Relaxed crystal structures

FeAs4 (C2221), relaxed in r2SCAN:
{"group": "C222_1", "cell": {"a": 5.39, "b": 10.969, "c": 5.931}, "sites": [["Fe", "4b", 0, 0.1787, 0.25], ["As", "8c", 0.1815, 0.188, 0.6241], ["As", "8c", 0.2189, 0.4772, 0.7023]]}

RuAs4 (C2221), relaxed in r2SCAN:
{"group": "C222_1", "cell": {"a": 5.527, "b": 11.299, "c": 6.062}, "sites": [["Ru", "4b", 0, 0.1755, 0.25], ["As", "8c", 0.1789, 0.1856, 0.6312], ["As", "8c", 0.2119, 0.4829, 0.7]]}

OsAs4 (C2221), relaxed in r2SCAN:
{"group": "C222_1", "cell": {"a": 5.517, "b": 11.355, "c": 6.08}, "sites": [["Os", "4b", 0, 0.1757, 0.25], ["As", "8c", 0.1778, 0.1865, 0.63], ["As", "8c", 0.2117, 0.4831, 0.6984]]}
